Relaxed structures: I4/mmm In(101) on P-6m2 NbN(10-12)

7 cells of In(101) on 4 of NbN(10-12), with [10-1] along [1-210]; the film is strained by +2.3% and +1.2% in the plane and −2.9% along its normal. The learned potential PET-MAD placed the film on the substrate, for up to three pairs of terminations. DFT then relaxed up to 6 Å on each side of the interface, with the rest of the substrate held and the rest of the film rigid, and the same atoms of each slab alone.

The interface (In35N40Nb40), relaxed in r2SCAN+rVV10:
115
Lattice="-5.8961 0 0 -2.9481 -11.7177 0 0 0 38.4" pbc="T T F"
N -5.895 -7.383 6.991
N -2.947 -7.383 6.991
N -5.895 -1.524 6.991
N -2.947 -1.524 6.991
Nb -7.366 -8.399 7.721
Nb -4.418 -8.399 7.721
Nb -4.418 -2.54 7.721
Nb -1.47 -2.54 7.721
N -7.369 -10.485 8.215
N -4.42 -10.485 8.215
N -4.42 -4.626 8.215
N -1.472 -4.626 8.215
Nb -5.892 -6.046 8.818
Nb -2.944 -6.046 8.818
Nb -5.892 -0.187 8.818
Nb -2.944 -0.187 8.818
N -5.893 -8.281 9.447
N -2.945 -8.281 9.447
N -5.893 -2.423 9.447
N -2.945 -2.423 9.447
Nb -7.368 -9.738 10.216
Nb -4.42 -9.738 10.216
Nb -4.42 -3.879 10.216
Nb -1.472 -3.879 10.216
N -7.369 -6.052 10.575
N -4.421 -6.052 10.575
N -4.421 -0.193 10.575
N -1.473 -0.193 10.575
Nb -5.895 -7.48 11.43
Nb -2.947 -7.48 11.43
Nb -5.895 -1.621 11.43
Nb -2.947 -1.621 11.43
N -5.896 -9.687 11.885
N -2.948 -9.687 11.885
N -5.896 -3.828 11.885
N -2.948 -3.828 11.885
Nb -7.37 -11.126 12.694
Nb -4.422 -11.126 12.694
Nb -4.422 -5.267 12.694
Nb -1.474 -5.267 12.694
N -7.37 -7.454 13.111
N -4.422 -7.454 13.111
N -4.422 -1.596 13.111
N -1.474 -1.596 13.111
Nb -5.897 -8.891 13.94
Nb -2.949 -8.891 13.94
Nb -5.895 -3.032 13.934
Nb -2.948 -3.032 13.933
N -5.896 -11.088 14.367
N -2.949 -11.087 14.367
N -5.894 -5.235 14.365
N -2.949 -5.234 14.364
Nb -7.369 -6.676 15.211
Nb -4.423 -6.678 15.216
Nb -4.421 -0.817 15.209
Nb -1.474 -0.814 15.209
N -7.371 -8.844 15.607
N -4.423 -8.836 15.623
N -4.421 -2.986 15.601
N -1.473 -2.978 15.602
Nb -5.901 -10.303 16.43
Nb -2.953 -10.304 16.427
Nb -5.896 -4.437 16.418
Nb -2.947 -4.438 16.415
N -5.895 -6.625 16.913
N -2.948 -6.621 16.915
N -5.894 -0.77 16.897
N -2.95 -0.771 16.894
Nb -7.372 -8.093 17.735
Nb -4.415 -2.238 17.727
Nb -1.475 -2.233 17.728
Nb -4.422 -8.094 17.77
N -7.377 -10.219 17.998
N -4.431 -10.227 17.984
N -4.419 -4.372 17.99
N -1.474 -4.34 17.974
Nb -5.906 -11.577 18.939
Nb -2.967 -11.574 18.927
Nb -5.908 -5.694 18.911
Nb -2.933 -5.697 18.893
In -7.385 -7.716 20.681
In -4.52 -2.005 20.688
In -1.554 -1.683 20.803
In -4.431 -6.961 21.038
In -4.441 -9.958 21.098
In -7.388 -10.593 21.372
In -1.346 -4.652 21.427
In -3.143 -3.024 23.338
In -5.779 -8.214 23.617
In -5.977 -1.625 23.645
In -2.728 -6.588 23.713
In -5.76 -11.592 23.801
In -2.893 -9.88 23.916
In -5.563 -4.971 23.853
In -3.769 -11.567 26.363
In -6.718 -9.893 26.363
In -3.769 -8.219 26.363
In -6.718 -6.545 26.363
In -3.769 -4.871 26.363
In -0.821 -3.197 26.363
In -3.769 -1.523 26.363
In -7.722 -11.575 28.916
In -4.774 -9.901 28.916
In -7.722 -8.227 28.916
In -4.774 -6.553 28.916
In -1.826 -4.879 28.916
In -4.774 -3.205 28.916
In -1.826 -1.531 28.916
In -5.777 -11.564 31.566
In -2.829 -9.89 31.566
In -5.777 -8.216 31.566
In -2.829 -6.542 31.566
In -5.777 -4.868 31.566
In -2.829 -3.194 31.566
In -5.777 -1.52 31.566

The strained slab of I4/mmm In(101) alone (In35), relaxed in r2SCAN+rVV10:
35
Lattice="-5.8961 0 0 -2.9481 -11.7177 0 0 0 24" pbc="T T F"
In -7.608 -11.565 6.815
In -4.663 -9.895 6.808
In -7.617 -8.211 6.806
In -4.668 -6.547 6.799
In -1.724 -4.863 6.802
In -4.664 -3.197 6.811
In -1.709 -1.518 6.808
In -5.655 -11.567 9.457
In -2.704 -9.887 9.458
In -5.664 -8.228 9.451
In -2.722 -6.541 9.455
In -5.666 -4.882 9.452
In -2.705 -3.197 9.455
In -5.657 -1.526 9.457
In -3.712 -11.548 11.998
In -6.661 -9.874 11.998
In -3.712 -8.2 11.998
In -6.661 -6.526 11.998
In -3.712 -4.852 11.998
In -6.661 -3.178 11.998
In -3.712 -1.504 11.998
In -7.665 -11.556 14.55
In -4.717 -9.882 14.55
In -7.665 -8.208 14.55
In -4.717 -6.534 14.55
In -1.769 -4.86 14.55
In -4.717 -3.186 14.55
In -1.769 -1.512 14.55
In -5.72 -11.545 17.201
In -2.772 -9.871 17.201
In -5.72 -8.197 17.201
In -2.772 -6.523 17.201
In -5.72 -4.849 17.201
In -2.772 -3.175 17.201
In -5.72 -1.501 17.201

The interface (In35N40Nb40), relaxed in r2SCAN+rVV10:
115
Lattice="-5.8961 0 0 -2.9481 -11.7177 0 0 0 38.4" pbc="T T F"
Nb -7.37 -8.529 7.245
Nb -4.422 -8.529 7.245
Nb -4.422 -2.671 7.245
Nb -1.474 -2.671 7.245
N -7.362 -10.515 7.706
N -4.414 -10.515 7.706
N -4.414 -4.656 7.706
N -1.466 -4.656 7.706
Nb -5.89 -6.065 8.351
Nb -2.942 -6.065 8.351
Nb -5.89 -0.206 8.351
Nb -2.942 -0.206 8.351
N -5.895 -8.267 8.882
N -2.947 -8.267 8.882
N -5.895 -2.408 8.882
N -2.947 -2.408 8.882
Nb -7.367 -9.719 9.701
Nb -4.419 -9.719 9.701
Nb -4.419 -3.86 9.701
Nb -1.471 -3.86 9.701
N -7.368 -6.061 10.092
N -4.42 -6.061 10.092
N -4.42 -0.202 10.092
N -1.472 -0.202 10.092
Nb -5.894 -7.484 10.926
Nb -2.946 -7.484 10.926
Nb -5.894 -1.625 10.926
Nb -2.946 -1.625 10.926
N -5.895 -9.685 11.376
N -2.947 -9.685 11.376
N -5.895 -3.826 11.376
N -2.947 -3.826 11.376
Nb -7.369 -11.134 12.196
Nb -4.42 -11.134 12.196
Nb -4.42 -5.276 12.196
Nb -1.472 -5.276 12.196
N -7.37 -7.454 12.614
N -4.422 -7.454 12.614
N -4.422 -1.596 12.614
N -1.474 -1.596 12.614
Nb -5.896 -8.9 13.448
Nb -2.948 -8.9 13.448
Nb -5.896 -3.042 13.448
Nb -2.948 -3.042 13.448
N -5.895 -11.088 13.859
N -2.948 -11.087 13.859
N -5.894 -5.227 13.861
N -2.949 -5.228 13.86
Nb -7.37 -6.677 14.7
Nb -4.422 -6.682 14.709
Nb -4.422 -0.821 14.701
Nb -1.474 -0.823 14.703
N -7.369 -8.845 15.1
N -4.422 -8.841 15.113
N -4.422 -2.984 15.107
N -1.474 -2.985 15.11
Nb -5.895 -10.301 15.938
Nb -2.949 -10.301 15.939
Nb -5.897 -4.441 15.948
Nb -2.947 -4.44 15.947
N -5.894 -6.609 16.359
N -2.95 -6.608 16.358
N -5.898 -0.755 16.363
N -2.946 -0.756 16.361
Nb -7.37 -8.049 17.231
Nb -4.423 -2.186 17.243
Nb -4.421 -8.065 17.3
Nb -1.474 -2.208 17.261
N -7.37 -10.279 17.497
N -4.423 -10.29 17.48
N -4.423 -4.418 17.51
N -1.474 -4.415 17.499
Nb -5.896 -11.63 18.427
Nb -2.946 -11.628 18.431
Nb -5.896 -5.792 18.448
Nb -2.947 -5.789 18.447
N -5.924 -7.8 18.718
N -2.925 -7.8 18.715
N -5.895 -1.951 18.76
N -2.954 -1.955 18.753
In -4.423 -3.172 20.135
In -7.377 -8.22 20.392
In -1.48 -1.76 20.527
In -4.404 -10.215 20.762
In -7.351 -11.186 21.015
In -1.471 -4.888 20.952
In -4.413 -6.267 21.063
In -4.52 -1.786 23.081
In -4.53 -8.436 23.314
In -7.355 -6.822 23.347
In -1.637 -3.24 23.459
In -1.529 -0.104 23.469
In -7.53 -9.928 23.627
In -4.568 -4.825 23.629
In -8.633 -11.532 26.031
In -5.686 -9.858 26.031
In -2.737 -8.184 26.031
In -5.685 -6.51 26.031
In -2.737 -4.836 26.031
In -5.686 -3.162 26.031
In -2.737 -1.488 26.031
In -6.69 -11.54 28.584
In -3.742 -9.866 28.584
In -6.69 -8.192 28.584
In -3.742 -6.518 28.584
In -6.69 -4.844 28.584
In -3.742 -3.17 28.584
In -0.794 -1.496 28.584
In -4.745 -11.529 31.234
In -7.693 -9.855 31.234
In -4.745 -8.181 31.234
In -1.797 -6.507 31.234
In -4.745 -4.833 31.234
In -1.797 -3.159 31.234
In -4.745 -1.485 31.234
